Relaxed point defects in SrNb2O6 (Pbcn)

Each is one defect in a periodic cell, named by the atoms that it adds and removes. Nearby atoms may have rearranged, and its site needn't be the most stable one. Unless it was free, the lattice is the bulk crystal's, which may come from another functional.

Nb in place of one O atom (Nb33O95Sr16, charge +3), loosely relaxed in r2SCAN:
144
Lattice="0 -11.8508 0 0 -5.9254 10.5912 -15.4361 0 0" pbc="T T T"
O -13.765 -9.315 0.033
O -6.158 -11.512 0.14
O -6.154 -5.61 0.149
O -1.582 -2.631 0.142
O -1.593 -8.56 0.154
O -9.183 -9.389 0.532
O -9.151 -3.531 0.524
O -14.174 -6.548 0.585
O -13.958 -0.553 0.591
O -3.755 -9.728 0.665
O -3.972 -6.749 0.667
O -3.759 -3.798 0.681
O -3.985 -0.845 0.678
Nb -12.675 -7.508 0.781
Nb -10.054 -10.887 1.013
Nb -10.302 -4.797 1.056
Nb -12.835 -2.003 1.057
Sr -0.386 -10.507 1.324
Sr -7.699 -7.504 1.333
Sr -0.067 -4.523 1.331
Sr -7.65 -1.609 1.348
Nb -12.811 -10.751 1.358
Nb -5.132 -10.746 1.611
Nb -2.613 -7.76 1.619
Nb -5.124 -4.846 1.616
Nb -2.645 -1.908 1.61
O -11.527 -12.6 1.93
O -11.511 -6.587 1.987
O -11.688 -3.718 1.979
O -1.474 -12.475 2.113
O -6.298 -9.459 2.088
O -1.453 -6.469 2.092
O -6.287 -3.554 2.084
O -12.838 -8.805 2.253
O -9.307 -5.572 2.542
O -9.191 -11.578 2.589
O -13.878 -2.608 2.551
O -6.132 -12.171 2.785
O -1.56 -9.131 2.832
O -6.159 -6.258 2.789
O -1.591 -3.312 2.787
O -13.975 -11.065 3.039
O -9.295 -8.34 3.159
O -13.998 -5.334 3.204
O -9.176 -2.429 3.187
O -3.954 -10.985 3.308
O -3.771 -8.046 3.311
O -3.973 -5.102 3.324
O -3.77 -2.149 3.324
Nb -10.258 -12.961 3.73
Nb -10.326 -6.974 3.699
Nb -12.854 -4.051 3.722
Nb -12.621 -9.89 3.933
Sr -0.029 -13.18 3.975
Sr -7.658 -10.26 3.994
Sr -0.058 -7.282 3.968
Sr -7.678 -4.352 3.969
Nb -5.121 -12.943 4.255
Nb -2.626 -9.943 4.283
Nb -5.13 -7.014 4.26
Nb -2.603 -4.067 4.258
O -11.69 -13.957 4.616
O -11.473 -5.096 4.633
O -6.284 -14.239 4.709
O -1.435 -11.227 4.709
O -11.369 -11.078 4.679
O -6.292 -8.307 4.733
O -11.711 -8.074 4.671
O -1.437 -5.355 4.744
O -14.003 -9.156 5.114
O -9.279 -12.267 5.231
O -9.301 -6.309 5.18
O -13.838 -3.296 5.212
O -1.572 -14.47 5.414
O -6.149 -11.527 5.438
O -1.593 -8.514 5.443
O -6.168 -5.599 5.428
O -13.947 -12.368 5.812
O -9.143 -9.485 5.838
O -14.047 -6.461 5.863
O -9.138 -3.566 5.855
O -3.975 -12.681 5.959
O -3.758 -9.719 5.976
O -3.98 -6.747 5.969
O -3.751 -3.793 5.967
Nb -12.835 -13.679 6.327
Nb -10.287 -4.851 6.332
Nb -10.252 -10.775 6.392
Nb -12.936 -7.769 6.359
Sr -7.625 -13.452 6.61
Sr -0.063 -10.442 6.621
Sr -7.665 -7.514 6.62
Sr -0.065 -4.512 6.618
Nb -2.607 -13.715 6.88
Nb -5.125 -10.76 6.912
Nb -2.604 -7.763 6.923
Nb -5.128 -4.837 6.883
O -11.419 -12.689 7.249
O -11.672 -15.684 7.281
O -1.45 -12.412 7.344
O -11.682 -9.786 7.301
O -11.517 -6.799 7.291
O -6.279 -15.393 7.372
O -6.287 -9.469 7.381
O -1.434 -6.482 7.396
O -13.877 -8.559 7.838
O -9.329 -5.626 7.831
O -13.837 -14.425 7.862
O -9.22 -11.51 7.858
O -1.578 -15.111 8.078
O -6.147 -12.179 8.088
O -1.582 -9.197 8.086
O -6.16 -6.249 8.077
O -9.179 -8.41 8.42
O -9.1 -14.255 8.469
O -14.028 -11.294 8.5
O -14.029 -5.32 8.507
O -3.759 -13.976 8.609
O -3.975 -11.005 8.616
O -3.763 -8.036 8.624
O -3.995 -5.083 8.598
Nb -12.846 -15.89 8.899
Nb -10.203 -12.933 8.926
Nb -10.315 -7.132 8.913
Nb -12.856 -10.03 8.972
Sr -7.668 -16.206 9.235
Sr -0.124 -13.227 9.243
Sr -7.638 -10.266 9.295
Sr -0.048 -7.304 9.284
Nb -2.66 -15.875 9.514
Nb -2.611 -9.969 9.55
Nb -5.132 -12.948 9.557
Nb -5.135 -7.006 9.553
O -11.724 -13.94 9.745
O -11.648 -8.108 9.946
O -1.512 -17.2 9.962
O -6.289 -14.241 10.033
O -1.45 -11.262 10.021
O -11.602 -11.107 10.046
O -6.295 -8.3 10.026
O -11.587 -16.899 10.106
O -9.274 -6.336 10.394
O -9.334 -12.192 10.487
O -13.869 -9.231 10.469

Nb in place of one O atom (Nb33O95Sr16, charge +5), loosely relaxed in r2SCAN:
144
Lattice="0 -11.8508 0 0 -5.9254 10.5912 -15.4361 0 0" pbc="T T T"
O -6.141 -11.558 0.12
O -1.586 -8.593 0.148
O -6.183 -5.612 0.121
O -1.572 -2.707 0.127
O -9.126 -9.429 0.549
O -14.026 -6.458 0.503
O -9.215 -3.493 0.509
O -3.757 -3.822 0.648
O -3.966 -0.866 0.632
O -3.771 -9.74 0.659
O -3.998 -6.773 0.655
Nb -10.225 -10.734 1.026
Nb -12.857 -7.727 0.95
Nb -10.31 -4.802 0.995
Nb -12.758 -2.069 1.028
Sr -7.591 -1.593 1.244
Sr -0.093 -10.439 1.322
Sr -7.659 -7.489 1.284
Sr -0.162 -4.598 1.276
O -13.704 -12.279 1.539
Nb -5.14 -10.775 1.596
Nb -2.638 -7.817 1.592
Nb -5.129 -4.866 1.58
Nb -2.654 -1.933 1.563
O -11.642 -9.711 1.948
O -11.822 -3.712 1.89
O -1.435 -12.509 1.997
O -6.305 -9.481 2.051
O -11.565 -6.777 2.069
O -1.477 -6.522 2.065
O -6.266 -3.56 2.06
O -11.369 -12.814 2.206
O -9.23 -11.531 2.542
O -13.915 -8.597 2.454
O -9.362 -5.495 2.54
O -6.145 -12.195 2.778
O -1.576 -9.21 2.771
O -6.173 -6.274 2.779
O -1.612 -3.368 2.796
O -13.71 -2.403 2.901
O -14.092 -5.317 3.147
O -9.126 -8.239 3.193
O -8.89 -2.459 3.177
O -3.958 -11.031 3.291
O -3.764 -8.101 3.31
O -3.994 -5.157 3.295
O -3.729 -2.142 3.307
Nb -12.873 -12.375 3.541
Nb -9.943 -12.996 3.73
Nb -12.652 -9.485 3.674
Nb -10.242 -6.934 3.681
Nb -12.878 -4.139 3.708
Sr -0.09 -7.323 3.949
Sr -0.442 -13.384 4.005
Sr -7.629 -10.241 3.991
Sr -7.594 -4.388 3.981
Nb -5.109 -12.969 4.239
Nb -2.624 -9.977 4.224
Nb -5.128 -7.042 4.238
Nb -2.64 -4.163 4.263
O -11.523 -11.038 4.482
O -11.579 -13.795 4.59
O -1.385 -11.247 4.636
O -11.462 -5.093 4.617
O -6.252 -14.264 4.734
O -6.283 -8.331 4.729
O -11.564 -8.089 4.727
O -1.473 -5.439 4.749
O -13.869 -9.191 5.141
O -9.275 -6.211 5.206
O -13.824 -12.567 5.261
O -9.191 -12.153 5.261
O -13.715 -3.462 5.299
O -6.127 -11.552 5.419
O -1.564 -8.586 5.424
O -6.15 -5.653 5.442
O -1.604 -14.656 5.499
O -9.232 -9.445 5.818
O -13.993 -6.491 5.812
O -9.202 -3.464 5.793
O -3.937 -12.724 5.936
O -3.743 -9.743 5.946
O -3.958 -6.785 5.938
O -3.799 -3.837 5.942
Nb -10.339 -10.748 6.307
Nb -10.278 -4.791 6.309
Nb -12.794 -13.879 6.418
Nb -12.873 -7.752 6.394
Sr -7.595 -13.467 6.643
Sr -0.089 -10.462 6.554
Sr -7.667 -7.515 6.602
Sr -0.087 -4.604 6.645
Nb -2.634 -13.774 6.919
Nb -5.126 -10.762 6.882
Nb -2.607 -7.818 6.876
Nb -5.128 -4.875 6.904
O -11.729 -15.545 7.215
O -11.528 -12.682 7.225
O -1.388 -12.506 7.266
O -11.775 -9.754 7.252
O -6.302 -9.477 7.339
O -11.501 -6.706 7.292
O -6.29 -15.43 7.375
O -1.444 -6.535 7.389
O -13.902 -14.366 7.831
O -9.325 -5.489 7.844
O -9.415 -11.402 7.865
O -13.871 -8.463 7.892
O -1.579 -15.17 8.113
O -6.165 -12.161 8.076
O -1.552 -9.237 8.066
O -6.169 -6.28 8.077
O -14.042 -11.264 8.42
O -9.175 -14.187 8.483
O -9.192 -8.266 8.479
O -3.756 -13.995 8.613
O -3.975 -11.046 8.578
O -3.746 -8.096 8.583
O -13.994 -5.347 8.585
O -3.965 -5.134 8.604
Nb -10.317 -12.902 8.946
Nb -12.904 -9.982 8.908
Nb -10.28 -6.934 8.949
Nb -12.842 -15.894 9.024
Sr -7.671 -10.257 9.239
Sr -7.636 -16.195 9.273
Sr -0.129 -13.245 9.274
Sr -0.139 -7.312 9.282
Nb -5.129 -12.94 9.535
Nb -2.621 -10.001 9.507
Nb -5.107 -7.043 9.512
Nb -2.617 -15.942 9.56
O -11.733 -13.903 9.879
O -1.424 -17.21 10.047
O -11.462 -16.865 9.951
O -6.296 -14.232 9.991
O -1.479 -11.318 9.972
O -11.582 -10.916 9.954
O -6.257 -8.349 9.979
O -11.709 -7.88 9.993
O -13.859 -15.158 10.479
O -9.382 -12.159 10.491
O -13.921 -9.1 10.543
O -9.295 -6.238 10.483

Nb in place of one O atom (Nb33O95Sr16, charge +7), loosely relaxed in r2SCAN:
144
Lattice="0 -11.8508 0 0 -5.9254 10.5912 -15.4361 0 0" pbc="T T T"
O -13.822 -9.268 0.029
O -6.187 -11.509 0.153
O -1.566 -8.559 0.161
O -6.155 -5.609 0.162
O -1.569 -2.623 0.196
O -13.966 -6.427 0.419
O -9.13 -9.47 0.519
O -9.159 -3.547 0.537
O -14.025 -0.561 0.621
O -3.753 -9.686 0.677
O -3.961 -6.724 0.659
O -3.747 -3.773 0.695
O -3.988 -0.803 0.673
Nb -10.223 -10.775 1.022
Nb -12.867 -7.704 0.997
Nb -10.215 -4.857 1.104
Nb -12.889 -1.823 1.139
Sr -7.586 -7.508 1.303
Sr -0.137 -4.53 1.326
Sr -0.147 -10.454 1.373
Sr -7.598 -1.583 1.35
Nb -5.122 -10.742 1.582
Nb -2.61 -7.767 1.599
Nb -5.112 -4.837 1.616
Nb -2.642 -1.848 1.628
O -11.703 -3.837 1.911
O -11.473 -12.723 2.038
O -11.661 -9.771 1.983
O -11.452 -6.747 1.966
O -1.466 -12.414 2.086
O -6.263 -9.43 2.055
O -1.444 -6.467 2.061
O -6.266 -3.531 2.068
O -9.339 -11.472 2.608
O -13.835 -8.443 2.627
O -9.238 -5.552 2.602
O -13.83 -2.608 2.614
O -6.157 -12.132 2.8
O -1.556 -9.126 2.82
O -6.166 -6.218 2.805
O -1.572 -3.26 2.816
O -9.157 -8.336 3.136
O -13.982 -5.434 3.143
O -13.959 -11.223 3.243
O -9.153 -2.408 3.21
O -3.997 -10.993 3.307
O -3.756 -8.041 3.315
O -3.971 -5.089 3.328
O -3.754 -2.117 3.338
Nb -12.834 -9.867 3.495
Nb -10.217 -7.002 3.601
Nb -12.817 -4.166 3.565
Nb -10.26 -12.962 3.667
Sr -7.563 -10.243 3.929
Sr -0.148 -13.235 3.958
Sr -0.164 -7.268 4.006
Sr -7.561 -4.312 3.983
Nb -2.682 -9.909 4.209
Nb -5.11 -12.905 4.256
Nb -5.114 -6.984 4.252
Nb -2.607 -4.044 4.26
O -11.763 -8.027 4.481
O -1.495 -11.223 4.622
O -6.282 -14.197 4.713
O -11.643 -13.926 4.706
O -6.255 -8.292 4.727
O -1.436 -5.333 4.743
O -11.512 -5.104 4.665
O -11.613 -10.906 4.926
O -9.297 -12.112 5.222
O -9.331 -6.344 5.212
O -13.809 -3.48 5.218
O -1.553 -14.517 5.461
O -6.154 -11.515 5.457
O -13.733 -9.566 5.52
O -1.618 -8.52 5.482
O -6.166 -5.598 5.461
O -9.023 -9.344 5.802
O -9.126 -3.565 5.828
O -14.051 -12.614 5.894
O -3.967 -12.681 5.974
O -3.718 -9.728 5.989
O -3.987 -6.704 5.964
O -3.748 -3.773 5.977
O -14.107 -6.916 6.133
Nb -12.572 -7.822 6.196
Nb -10.034 -10.693 6.321
Nb -10.207 -4.892 6.281
Nb -12.73 -14.269 6.363
Nb -13.004 -11.199 6.428
Sr -7.589 -13.426 6.622
Sr -7.564 -7.478 6.642
Sr -0.601 -10.453 6.666
Sr -0.123 -4.585 6.674
Nb -2.656 -13.781 6.896
Nb -5.11 -10.745 6.912
Nb -2.655 -7.718 6.935
Nb -5.117 -4.818 6.909
O -11.688 -12.487 7.235
O -11.656 -15.633 7.272
O -11.75 -9.536 7.324
O -11.494 -6.742 7.297
O -6.274 -15.362 7.358
O -1.461 -12.506 7.385
O -6.265 -9.447 7.382
O -1.498 -6.431 7.43
O -13.831 -14.47 7.913
O -9.376 -11.387 7.942
O -9.309 -5.564 7.866
O -1.569 -15.148 8.117
O -6.152 -12.136 8.102
O -13.906 -10.724 8.109
O -6.169 -6.186 8.114
O -1.579 -9.049 8.186
O -9.22 -14.186 8.413
O -9.18 -8.306 8.48
O -3.761 -14.002 8.622
O -3.945 -10.997 8.615
O -3.808 -8.046 8.609
O -14.002 -5.345 8.557
O -3.971 -5.091 8.616
Nb -10.309 -12.927 9.024
Nb -10.223 -6.961 8.992
Nb -12.878 -15.934 9.124
Sr -7.615 -16.152 9.247
Sr -0.148 -13.256 9.275
Sr -7.582 -10.232 9.297
Nb -12.589 -9.799 9.274
Sr -0.158 -7.23 9.328
Nb -5.102 -12.923 9.546
Nb -2.63 -15.902 9.566
Nb -2.642 -9.929 9.594
Nb -5.132 -6.982 9.562
O -11.758 -8.07 9.839
O -11.451 -16.965 9.949
O -11.715 -13.945 9.914
O -1.411 -11.208 9.949
O -6.276 -14.214 9.994
O -11.515 -11.087 10.003
O -6.296 -8.277 10.026
O -1.465 -17.188 10.07
O -9.347 -12.25 10.528
O -13.9 -9.213 10.462
O -9.296 -6.332 10.547

Nb in place of one O atom (Nb33O95Sr16, charge -1), loosely relaxed in r2SCAN:
144
Lattice="0 -11.8508 0 0 -5.9254 10.5912 -15.4361 0 0" pbc="T T T"
O -6.161 -11.497 0.108
O -1.571 -8.534 0.092
O -6.133 -5.576 0.118
O -1.595 -2.574 0.106
O -9.159 -9.467 0.563
O -13.992 -6.497 0.572
O -9.165 -3.534 0.556
O -14.033 -0.55 0.593
O -3.739 -9.735 0.659
O -3.972 -6.766 0.656
O -3.767 -3.785 0.683
O -3.978 -0.818 0.668
Nb -10.367 -10.728 1.038
Nb -12.886 -1.876 1.017
Nb -12.844 -7.796 1.085
Nb -10.304 -4.84 1.068
Sr -7.705 -7.498 1.306
Sr -15.41 -4.509 1.295
Sr -7.783 -1.551 1.311
Sr -15.388 -10.438 1.376
Nb -5.128 -10.753 1.577
Nb -2.588 -7.79 1.574
Nb -5.153 -4.814 1.617
Nb -2.594 -1.842 1.603
O -11.493 -12.717 1.975
O -11.671 -9.726 2.022
O -11.418 -6.74 1.952
O -1.45 -6.48 2.043
O -11.703 -3.813 1.956
O -1.449 -12.397 2.087
O -6.27 -9.448 2.056
O -6.317 -3.53 2.089
O -9.323 -11.516 2.507
O -9.251 -5.568 2.519
O -13.884 -2.626 2.505
O -13.85 -8.466 2.576
O -6.155 -12.189 2.749
O -1.595 -3.295 2.747
O -1.596 -9.208 2.763
O -6.147 -6.252 2.766
O -9.099 -8.289 3.159
O -14.032 -5.34 3.195
O -9.182 -2.38 3.209
O -4.013 -10.983 3.305
O -3.753 -8.016 3.305
O -3.984 -5.056 3.318
O -3.763 -2.096 3.312
O -14.224 -11.019 3.48
Nb -10.331 -12.922 3.678
Nb -10.278 -7.029 3.662
Nb -12.866 -4.056 3.681
Sr -7.697 -10.272 3.907
Nb -12.869 -9.862 3.894
Sr -0.049 -7.28 3.932
Sr -0.012 -13.213 3.95
Sr -7.74 -4.329 3.994
Nb -5.145 -12.93 4.246
Nb -2.652 -9.946 4.23
Nb -2.599 -4.029 4.246
Nb -5.125 -6.994 4.25
O -11.683 -14.002 4.617
O -11.62 -8.101 4.581
O -11.494 -5.109 4.603
O -6.295 -14.223 4.735
O -1.57 -11.293 4.714
O -6.264 -8.3 4.723
O -1.454 -5.329 4.728
O -11.497 -11.183 4.778
O -9.168 -12.177 5.112
O -9.279 -6.244 5.137
O -13.905 -3.309 5.13
O -1.6 -14.454 5.402
O -6.132 -11.483 5.403
O -1.589 -8.553 5.43
O -6.138 -5.569 5.42
O -9.072 -9.388 5.744
O -14.175 -12.457 5.818
O -14.097 -6.652 5.838
O -9.181 -3.551 5.855
O -3.986 -12.709 5.967
O -3.769 -9.714 5.967
O -3.968 -6.751 5.961
O -3.765 -3.801 5.966
Nb -12.838 -7.905 6.247
Nb -12.823 -13.772 6.327
Nb -10.09 -10.778 6.319
Nb -10.35 -4.854 6.32
Sr -7.716 -13.454 6.636
Nb -12.753 -11.062 6.64
Sr -0.279 -10.502 6.624
Sr -7.718 -7.486 6.59
Sr -15.41 -4.573 6.598
Nb -2.628 -13.751 6.903
Nb -5.141 -10.749 6.906
Nb -2.608 -7.774 6.912
Nb -5.127 -4.833 6.919
O -11.431 -6.715 7.2
O -11.704 -15.623 7.252
O -11.413 -12.621 7.298
O -6.288 -15.4 7.402
O -1.494 -12.457 7.437
O -11.409 -9.509 7.388
O -6.292 -9.46 7.398
O -1.442 -6.496 7.396
O -13.91 -8.811 7.594
O -13.871 -14.468 7.829
O -9.154 -11.552 7.828
O -9.274 -5.565 7.794
O -1.594 -15.2 8.034
O -6.122 -12.197 8.055
O -1.62 -9.192 8.091
O -6.143 -6.272 8.063
O -13.921 -11.319 8.381
O -9.149 -14.255 8.501
O -9.108 -8.277 8.49
O -14.005 -5.345 8.5
O -3.77 -13.996 8.611
O -3.967 -10.993 8.613
O -3.784 -8.037 8.607
O -3.955 -5.095 8.617
Nb -10.317 -7.008 8.905
Nb -12.859 -15.883 8.979
Nb -10.282 -12.953 9.025
Nb -12.645 -9.901 9.009
Sr -15.372 -7.358 9.209
Sr -7.757 -16.206 9.275
Sr -15.383 -13.185 9.261
Sr -7.713 -10.25 9.298
Nb -2.554 -15.935 9.549
Nb -5.124 -12.95 9.546
Nb -2.625 -9.961 9.581
Nb -5.143 -7.012 9.557
O -11.497 -16.914 9.911
O -11.657 -13.976 9.933
O -11.428 -11.076 9.943
O -11.719 -8.043 9.883
O -1.388 -17.208 10.042
O -6.293 -14.231 10.019
O -1.435 -11.235 10.026
O -6.293 -8.299 10.061
O -13.917 -9.16 10.411
O -9.339 -6.256 10.426
O -13.849 -15.136 10.486
O -9.247 -12.187 10.474

Nb in place of one O atom (Nb33O95Sr16, charge +2, atomic moments summing to 0.8 μB), loosely relaxed in r2SCAN:
144
Lattice="0 -11.8508 0 0 -5.9254 10.5912 -15.4361 0 0" pbc="T T T"
O -6.147 -11.506 0.142
O -1.603 -8.555 0.15
O -6.148 -5.592 0.142
O -1.571 -2.625 0.136
O -9.162 -9.351 0.525
O -13.917 -0.538 0.515
O -14.144 -6.577 0.591
O -9.136 -3.549 0.558
O -3.756 -9.731 0.67
O -3.972 -6.744 0.669
O -3.749 -3.797 0.682
O -3.974 -0.851 0.68
Nb -12.742 -7.676 0.908
Nb -10.097 -10.805 1.031
Nb -12.817 -1.97 1.046
Nb -10.295 -4.821 1.056
Nb -12.8 -10.683 1.279
Sr -0.336 -10.483 1.337
Sr -7.7 -7.496 1.342
Sr -0.028 -4.537 1.312
Sr -7.671 -1.586 1.342
Nb -5.126 -10.749 1.62
Nb -2.612 -7.758 1.621
Nb -5.125 -4.835 1.616
Nb -2.626 -1.905 1.61
O -11.528 -12.589 1.959
O -11.505 -6.721 2.012
O -11.688 -3.744 1.97
O -1.456 -12.472 2.114
O -6.289 -9.462 2.1
O -1.448 -6.471 2.087
O -6.282 -3.539 2.088
O -13.382 -8.819 2.388
O -9.327 -5.599 2.55
O -13.874 -2.605 2.518
O -9.195 -11.553 2.577
O -6.12 -12.181 2.789
O -1.568 -9.137 2.827
O -6.155 -6.247 2.788
O -1.582 -3.324 2.779
O -13.933 -11.267 3.045
O -9.224 -8.349 3.188
O -13.995 -5.325 3.198
O -9.169 -2.407 3.186
O -3.942 -10.985 3.316
O -3.775 -8.039 3.313
O -3.969 -5.099 3.322
O -3.759 -2.147 3.324
Nb -10.256 -12.933 3.717
Nb -10.333 -7.042 3.715
Nb -12.842 -4.044 3.706
Sr -15.427 -7.31 3.93
Sr -0.022 -13.216 3.979
Sr -7.664 -10.266 4.004
Nb -12.793 -10.057 3.964
Sr -7.701 -4.353 3.956
Nb -5.115 -12.954 4.264
Nb -2.612 -9.945 4.288
Nb -5.13 -7.006 4.264
Nb -2.589 -4.079 4.256
O -11.672 -13.958 4.613
O -11.482 -5.096 4.626
O -6.282 -14.243 4.726
O -1.41 -11.22 4.715
O -11.38 -11.086 4.702
O -6.289 -8.299 4.74
O -11.706 -8.143 4.654
O -1.426 -5.372 4.73
O -14.034 -9.142 5.147
O -9.264 -12.241 5.22
O -9.325 -6.316 5.19
O -13.851 -3.261 5.172
O -1.57 -14.486 5.416
O -6.132 -11.526 5.44
O -1.591 -8.498 5.433
O -6.169 -5.584 5.427
O -13.911 -12.313 5.765
O -14.003 -6.462 5.834
O -9.133 -3.562 5.839
O -9.12 -9.481 5.866
O -3.959 -12.692 5.963
O -3.746 -9.722 5.982
O -3.981 -6.744 5.971
O -3.748 -3.805 5.967
Nb -12.829 -13.659 6.304
Nb -12.89 -7.77 6.345
Nb -10.298 -4.834 6.325
Nb -10.254 -10.765 6.394
Sr -7.657 -13.449 6.624
Sr -7.683 -7.501 6.624
Sr -0.033 -4.519 6.593
Sr -0.058 -10.446 6.658
Nb -2.595 -13.728 6.891
Nb -5.121 -10.756 6.917
Nb -2.595 -7.755 6.917
Nb -5.133 -4.83 6.89
O -11.672 -15.649 7.246
O -11.434 -12.682 7.259
O -11.684 -9.755 7.277
O -11.501 -6.78 7.289
O -6.277 -15.383 7.385
O -1.429 -12.435 7.354
O -6.283 -9.465 7.384
O -1.433 -6.47 7.397
O -13.848 -14.413 7.802
O -13.861 -8.542 7.829
O -9.324 -5.591 7.831
O -9.25 -11.516 7.869
O -1.574 -15.137 8.076
O -6.142 -12.179 8.085
O -1.583 -9.188 8.083
O -6.157 -6.247 8.078
O -14.007 -5.326 8.449
O -9.138 -14.249 8.472
O -14.009 -11.288 8.503
O -9.166 -8.358 8.458
O -3.753 -13.973 8.615
O -3.967 -11.001 8.62
O -3.763 -8.029 8.62
O -3.992 -5.08 8.605
Nb -12.856 -15.879 8.89
Nb -10.305 -7.071 8.943
Nb -10.26 -12.945 8.96
Nb -12.841 -10.011 8.968
Sr -7.685 -16.192 9.252
Sr -0.071 -13.249 9.264
Sr -7.666 -10.263 9.287
Sr -0.021 -7.293 9.27
Nb -2.645 -15.884 9.525
Nb -5.127 -12.941 9.558
Nb -2.601 -9.964 9.553
Nb -5.133 -7.005 9.555
O -11.757 -13.944 9.797
O -11.636 -8.081 9.95
O -1.5 -17.204 9.99
O -11.548 -16.884 10.037
O -6.284 -14.231 10.04
O -1.437 -11.26 10.008
O -11.53 -11.04 9.988
O -6.294 -8.297 10.03
O -9.27 -6.289 10.419
O -13.904 -15.259 10.523
O -9.329 -12.204 10.492
O -13.856 -9.22 10.458

Nb in place of one O atom (Nb33O95Sr16, charge +4, atomic moments summing to 0.9 μB), loosely relaxed in r2SCAN:
144
Lattice="0 -11.8508 0 0 -5.9254 10.5912 -15.4361 0 0" pbc="T T T"
O -6.156 -11.501 0.143
O -13.704 -9.378 0.116
O -6.163 -5.613 0.15
O -1.587 -8.561 0.163
O -1.579 -2.636 0.152
O -9.196 -9.393 0.498
O -9.147 -3.531 0.538
O -13.942 -0.613 0.57
O -3.753 -9.716 0.672
O -14.174 -6.691 0.703
O -3.977 -6.746 0.665
O -3.76 -3.795 0.686
O -3.984 -0.839 0.678
Nb -12.633 -7.595 0.82
Nb -10.005 -10.93 0.956
Nb -10.292 -4.805 1.049
Nb -12.82 -2.095 1.054
Nb -12.725 -10.898 1.208
Sr -0.379 -10.496 1.307
Sr -7.698 -7.513 1.333
Sr -0.081 -4.547 1.343
Sr -7.615 -1.617 1.365
Nb -5.131 -10.738 1.613
Nb -2.623 -7.763 1.618
Nb -5.122 -4.855 1.614
Nb -2.641 -1.898 1.608
O -11.512 -12.648 1.917
O -11.544 -6.586 2.006
O -11.7 -3.739 1.977
O -1.464 -12.466 2.104
O -6.296 -9.452 2.091
O -1.479 -6.459 2.101
O -6.283 -3.562 2.082
O -12.334 -9.046 2.221
O -9.214 -11.565 2.591
O -9.329 -5.58 2.553
O -13.879 -2.611 2.564
O -6.134 -12.153 2.79
O -1.543 -9.125 2.839
O -6.161 -6.262 2.788
O -1.585 -3.299 2.797
O -13.92 -10.979 2.957
O -9.299 -8.335 3.165
O -14.018 -5.333 3.235
O -9.175 -2.428 3.194
O -3.946 -10.988 3.309
O -3.767 -8.054 3.314
O -3.98 -5.1 3.327
O -3.767 -2.143 3.326
Nb -10.27 -12.967 3.708
Nb -10.336 -6.98 3.702
Nb -12.867 -4.056 3.744
Sr -0.067 -13.208 3.979
Sr -7.655 -10.252 3.988
Nb -12.737 -9.853 3.993
Sr -0.133 -7.229 4.01
Sr -7.665 -4.359 3.961
Nb -5.119 -12.932 4.255
Nb -2.617 -9.944 4.28
Nb -5.128 -7.016 4.258
Nb -2.626 -4.045 4.257
O -11.7 -13.94 4.618
O -11.479 -5.09 4.643
O -6.288 -14.228 4.693
O -1.416 -11.223 4.705
O -11.453 -11.025 4.65
O -6.29 -8.308 4.731
O -11.791 -8.052 4.663
O -1.465 -5.333 4.761
O -9.335 -12.233 5.224
O -14.023 -9.159 5.173
O -9.324 -6.324 5.192
O -13.845 -3.287 5.231
O -1.581 -14.464 5.429
O -6.159 -11.525 5.439
O -6.172 -5.602 5.427
O -1.592 -8.528 5.464
O -13.944 -12.334 5.769
O -9.166 -9.465 5.814
O -9.127 -3.562 5.843
O -14.067 -6.451 5.894
O -3.98 -12.672 5.962
O -3.757 -9.723 5.972
O -3.984 -6.745 5.968
O -3.762 -3.776 5.968
Nb -12.846 -13.65 6.312
Nb -10.274 -4.841 6.328
Nb -10.26 -10.757 6.381
Nb -12.926 -7.72 6.413
Sr -7.632 -13.437 6.587
Sr -7.652 -7.509 6.617
Sr -0.097 -4.498 6.628
Sr -0.112 -10.458 6.664
Nb -2.622 -13.711 6.893
Nb -5.127 -10.757 6.909
Nb -2.618 -7.762 6.93
Nb -5.134 -4.831 6.878
O -11.438 -12.665 7.248
O -11.718 -9.76 7.246
O -11.673 -15.663 7.259
O -11.521 -6.757 7.311
O -6.281 -15.378 7.353
O -1.46 -12.413 7.363
O -6.288 -9.464 7.377
O -1.446 -6.481 7.394
O -9.326 -5.616 7.832
O -13.838 -14.399 7.871
O -9.241 -11.473 7.86
O -13.876 -8.54 7.868
O -1.58 -15.099 8.094
O -6.16 -12.175 8.086
O -1.591 -9.186 8.105
O -6.165 -6.233 8.079
O -9.191 -8.417 8.394
O -9.115 -14.23 8.453
O -14.019 -11.315 8.502
O -14.032 -5.289 8.514
O -3.769 -13.977 8.615
O -3.982 -11.004 8.618
O -3.771 -8.034 8.628
O -3.999 -5.076 8.596
Nb -12.841 -15.858 8.858
Nb -10.208 -12.906 8.917
Nb -12.847 -10.041 8.947
Nb -10.296 -7.126 8.914
Sr -7.647 -16.19 9.218
Sr -0.134 -13.218 9.265
Sr -7.626 -10.252 9.294
Sr -0.075 -7.3 9.286
Nb -2.669 -15.87 9.519
Nb -5.144 -12.942 9.554
Nb -2.623 -9.97 9.56
Nb -5.137 -6.993 9.553
O -11.741 -13.921 9.744
O -11.637 -8.113 9.935
O -1.518 -17.195 9.962
O -11.535 -16.933 10.015
O -6.295 -14.238 10.033
O -1.449 -11.258 10.024
O -11.569 -11.078 10.012
O -6.296 -8.288 10.024
O -9.201 -6.367 10.377
O -9.34 -12.199 10.494
O -13.852 -9.291 10.48
